Relaxed structures from a DFT study of the reaction PH3(g) + CH3* → PH2* + CH4(g) (exchange with a surface group; the molecule's H atom bonds to the surface group's C atom, and the rest of the molecule stays on the surface) at a surface Ga atom on otherwise clean GaAs(110)

They can include metastable forms and reference structures, such as a clean host or a free molecule. Learned potentials proposed many of the starting structures, and made any amorphous part.

A slab (As30CGa30H19P), relaxed in r2SCAN+rVV10 with the first 24 atoms held:
81
Lattice="11.9806 0 0 0 11.2954 0 0 0 25" pbc="T T F"
H 0 0.529 6.033
H 3.994 0.529 6.033
H 7.987 0.529 6.033
H 1.997 3.73 6
H 5.99 3.73 6
H 9.984 3.73 6
H 0 6.176 6.033
H 3.994 6.176 6.033
H 7.987 6.176 6.033
H 1.997 9.378 6
H 5.99 9.378 6
H 9.984 9.378 6
As 0 1.412 7.282
As 3.994 1.412 7.282
As 7.987 1.412 7.282
Ga 1.997 2.824 7.282
Ga 5.99 2.824 7.282
Ga 9.984 2.824 7.282
As 0 7.06 7.282
As 3.994 7.06 7.282
As 7.987 7.06 7.282
Ga 1.997 8.472 7.282
Ga 5.99 8.472 7.282
Ga 9.984 8.472 7.282
Ga -0.001 5.568 9.235
Ga 3.999 5.569 9.241
Ga 7.981 5.568 9.238
Ga 3.996 11.217 9.23
Ga 7.986 11.226 9.244
Ga 11.979 11.222 9.244
As 1.998 4.161 9.292
As 5.99 4.151 9.306
As 9.982 4.161 9.295
As 1.997 9.808 9.293
As 5.993 9.807 9.294
As 9.981 9.812 9.288
As 4 1.336 11.232
As 7.989 1.324 11.265
As 11.975 1.325 11.266
Ga 1.991 2.739 11.261
Ga 9.98 2.748 11.273
Ga 6.004 2.754 11.305
As 3.997 6.953 11.274
As 7.991 6.953 11.264
As 11.971 6.963 11.254
Ga 1.996 8.37 11.251
Ga 5.996 8.373 11.256
Ga 9.977 8.386 11.251
As 1.997 4.177 13.237
As 1.98 9.83 13.233
As 6.01 9.83 13.241
As 9.971 9.828 13.233
Ga 3.995 11.198 13.215
As 6.002 4.114 13.325
As 9.977 4.155 13.292
Ga 4.032 5.568 13.334
Ga 7.961 5.573 13.321
Ga 11.977 5.583 13.304
Ga 11.962 11.249 13.32
Ga 7.987 11.287 13.344
Ga 2 8.004 14.788
Ga 6.021 8.006 14.807
Ga 9.98 8.004 14.797
Ga 9.955 2.304 14.867
Ga 1.844 2.558 15.027
As 4.03 1.433 15.121
Ga 6.177 2.758 15.387
As 7.984 1.112 15.505
As 11.954 1.105 15.491
As 0.008 6.815 15.456
As 8.001 6.806 15.478
As 4.003 6.851 15.463
H 3.88 0.479 16.287
H 5.161 4.501 16.993
C 5.98 3.783 17.062
P 1.9 3.866 17.127
H 2.662 5.049 17.241
H 6.897 4.337 17.27
H 0.659 4.279 17.646
H 5.793 3.09 17.886
H 2.394 3.119 18.215

A slab (As30CGa30H19P), relaxed in r2SCAN+rVV10 with the first 24 atoms held:
81
Lattice="11.9806 0 0 0 11.2954 0 0 0 25" pbc="T T F"
H 0 0.529 6.033
H 3.994 0.529 6.033
H 7.987 0.529 6.033
H 1.997 3.73 6
H 5.99 3.73 6
H 9.984 3.73 6
H 0 6.176 6.033
H 3.994 6.176 6.033
H 7.987 6.176 6.033
H 1.997 9.378 6
H 5.99 9.378 6
H 9.984 9.378 6
As 0 1.412 7.282
As 3.994 1.412 7.282
As 7.987 1.412 7.282
Ga 1.997 2.824 7.282
Ga 5.99 2.824 7.282
Ga 9.984 2.824 7.282
As 0 7.06 7.282
As 3.994 7.06 7.282
As 7.987 7.06 7.282
Ga 1.997 8.472 7.282
Ga 5.99 8.472 7.282
Ga 9.984 8.472 7.282
Ga 4.003 5.574 9.246
Ga 7.983 5.572 9.241
Ga 11.976 5.573 9.238
Ga 0 11.217 9.24
Ga 3.998 11.212 9.226
Ga 7.981 11.222 9.241
As 1.998 4.169 9.286
As 5.992 4.153 9.306
As 9.983 4.16 9.293
As 1.998 9.804 9.296
As 5.992 9.8 9.296
As 9.98 9.812 9.29
As 4.001 1.335 11.227
Ga 1.992 2.739 11.245
As 7.986 1.325 11.258
As 11.979 1.319 11.263
Ga 9.981 2.741 11.265
Ga 6.003 2.758 11.305
As 3.998 6.952 11.281
As 7.992 6.956 11.267
As 11.968 6.965 11.259
Ga 1.997 8.368 11.26
Ga 5.996 8.373 11.264
Ga 9.977 8.392 11.259
As 2 4.21 13.221
As 6.017 9.804 13.241
Ga 4.014 11.181 13.199
As 5.998 4.121 13.325
As 9.967 4.153 13.272
Ga 7.959 5.583 13.328
Ga 11.957 5.588 13.313
As 1.993 9.813 13.253
As 9.964 9.831 13.251
Ga 11.973 11.227 13.311
Ga 7.97 11.283 13.328
Ga 4.049 5.6 13.365
Ga 1.821 2.417 14.785
Ga 2.003 7.976 14.816
Ga 9.987 7.988 14.805
Ga 9.956 2.319 14.85
Ga 6.01 8.146 15.013
As 4.022 1.44 15.115
Ga 6.186 2.789 15.394
As 7.981 1.126 15.486
As 11.951 1.116 15.506
As 0.001 6.796 15.469
As 4 6.828 15.496
As 8.006 6.794 15.463
H 3.77 0.478 16.257
C 5.986 3.772 17.087
H 5.103 4.411 17.068
P 6.268 9.437 17.142
H 6.866 4.394 17.255
H 7.571 9.844 17.483
H 5.548 10.583 17.541
H 5.898 3.056 17.907
H 5.979 8.593 18.235

A slab (As30CGa30H19P), relaxed in r2SCAN+rVV10 with the first 24 atoms held:
81
Lattice="11.9806 0 0 0 11.2954 0 0 0 25" pbc="T T F"
H 0 0.529 6.033
H 3.994 0.529 6.033
H 7.987 0.529 6.033
H 1.997 3.73 6
H 5.99 3.73 6
H 9.984 3.73 6
H 0 6.176 6.033
H 3.994 6.176 6.033
H 7.987 6.176 6.033
H 1.997 9.378 6
H 5.99 9.378 6
H 9.984 9.378 6
As 0 1.412 7.282
As 3.994 1.412 7.282
As 7.987 1.412 7.282
Ga 1.997 2.824 7.282
Ga 5.99 2.824 7.282
Ga 9.984 2.824 7.282
As 0 7.06 7.282
As 3.994 7.06 7.282
As 7.987 7.06 7.282
Ga 1.997 8.472 7.282
Ga 5.99 8.472 7.282
Ga 9.984 8.472 7.282
Ga 4.003 5.574 9.246
Ga 7.983 5.571 9.24
Ga 11.976 5.573 9.238
Ga 0 11.217 9.24
Ga 3.998 11.212 9.226
Ga 7.982 11.222 9.24
As 1.998 4.169 9.286
As 5.991 4.153 9.306
As 9.983 4.16 9.293
As 1.997 9.804 9.296
As 5.992 9.8 9.295
As 9.98 9.811 9.291
As 4.001 1.336 11.226
Ga 1.992 2.739 11.246
As -0.001 1.319 11.264
As 7.987 1.326 11.257
Ga 9.982 2.742 11.266
Ga 6.003 2.758 11.304
As 3.997 6.952 11.282
As 7.992 6.955 11.267
As 11.969 6.964 11.26
Ga 1.996 8.369 11.261
Ga 5.995 8.372 11.262
Ga 9.977 8.39 11.259
As 2.001 4.206 13.225
As 6.017 9.806 13.236
Ga 4.014 11.181 13.197
As 5.998 4.119 13.326
As 9.968 4.154 13.274
Ga 7.958 5.584 13.329
Ga 11.958 5.587 13.315
As 1.994 9.813 13.255
As 9.965 9.832 13.25
Ga 11.974 11.227 13.311
Ga 7.969 11.284 13.326
Ga 4.05 5.599 13.368
Ga 1.821 2.411 14.789
Ga 2.008 7.976 14.82
Ga 9.993 7.99 14.804
Ga 9.954 2.32 14.852
Ga 6.01 8.15 15.008
As 4.023 1.433 15.117
Ga 6.182 2.79 15.397
As 7.978 1.127 15.485
As 11.947 1.113 15.509
As 0.003 6.797 15.471
As 4.006 6.829 15.498
As 8.008 6.802 15.46
H 3.774 0.463 16.253
C 5.982 3.789 17.079
H 5.059 4.369 17.077
P 6.293 9.444 17.138
H 6.824 4.472 17.201
H 7.606 9.825 17.465
H 5.6 10.593 17.577
H 5.97 3.092 17.919
H 6.012 8.582 18.219

A slab (As30Ga30H15P), relaxed in r2SCAN+rVV10 with the first 24 atoms held:
76
Lattice="11.9806 0 0 0 11.2954 0 0 0 25" pbc="T T F"
H 0 0.529 6.033
H 3.994 0.529 6.033
H 7.987 0.529 6.033
H 1.997 3.73 6
H 5.99 3.73 6
H 9.984 3.73 6
H 0 6.176 6.033
H 3.994 6.176 6.033
H 7.987 6.176 6.033
H 1.997 9.378 6
H 5.99 9.378 6
H 9.984 9.378 6
As 0 1.412 7.282
As 3.994 1.412 7.282
As 7.987 1.412 7.282
Ga 1.997 2.824 7.282
Ga 5.99 2.824 7.282
Ga 9.984 2.824 7.282
As 0 7.06 7.282
As 3.994 7.06 7.282
As 7.987 7.06 7.282
Ga 1.997 8.472 7.282
Ga 5.99 8.472 7.282
Ga 9.984 8.472 7.282
Ga 0.004 5.571 9.24
Ga 3.985 5.573 9.244
Ga 7.991 5.572 9.238
Ga 0.003 11.223 9.242
Ga 3.992 11.214 9.228
Ga 7.989 11.219 9.241
As 1.995 4.153 9.303
As 5.989 4.167 9.287
As 9.986 4.16 9.295
As 1.995 9.804 9.295
As 5.992 9.804 9.295
As 9.986 9.81 9.289
As 3.988 1.334 11.23
Ga 5.998 2.737 11.247
As 0 1.318 11.262
As 7.994 1.321 11.264
Ga 9.992 2.746 11.27
Ga 1.983 2.751 11.297
As 3.989 6.952 11.278
As 7.994 6.963 11.26
As 11.974 6.957 11.266
Ga 1.992 8.376 11.263
Ga 5.989 8.372 11.259
Ga 9.985 8.389 11.256
As 5.996 4.201 13.227
As 5.999 9.821 13.249
As 9.998 9.827 13.244
Ga 3.98 11.19 13.212
As 1.985 4.113 13.311
As 9.998 4.158 13.281
Ga 0.03 5.582 13.326
Ga 8.012 5.597 13.323
As 1.972 9.817 13.259
Ga 7.997 11.236 13.317
Ga 11.979 11.285 13.343
Ga 3.945 5.578 13.352
Ga 6.151 2.416 14.811
Ga 2.004 7.979 14.827
Ga 5.993 7.979 14.801
Ga 9.993 7.994 14.807
Ga 10.015 2.317 14.857
As 3.946 1.446 15.133
Ga 1.778 2.769 15.371
As 8.014 1.118 15.509
As 11.971 1.106 15.506
As 0.001 6.802 15.481
As 4.008 6.805 15.498
As 7.995 6.805 15.475
H 4.142 0.486 16.284
P 2.043 3.993 17.353
H 0.642 4.029 17.586
H 2.196 2.784 18.095
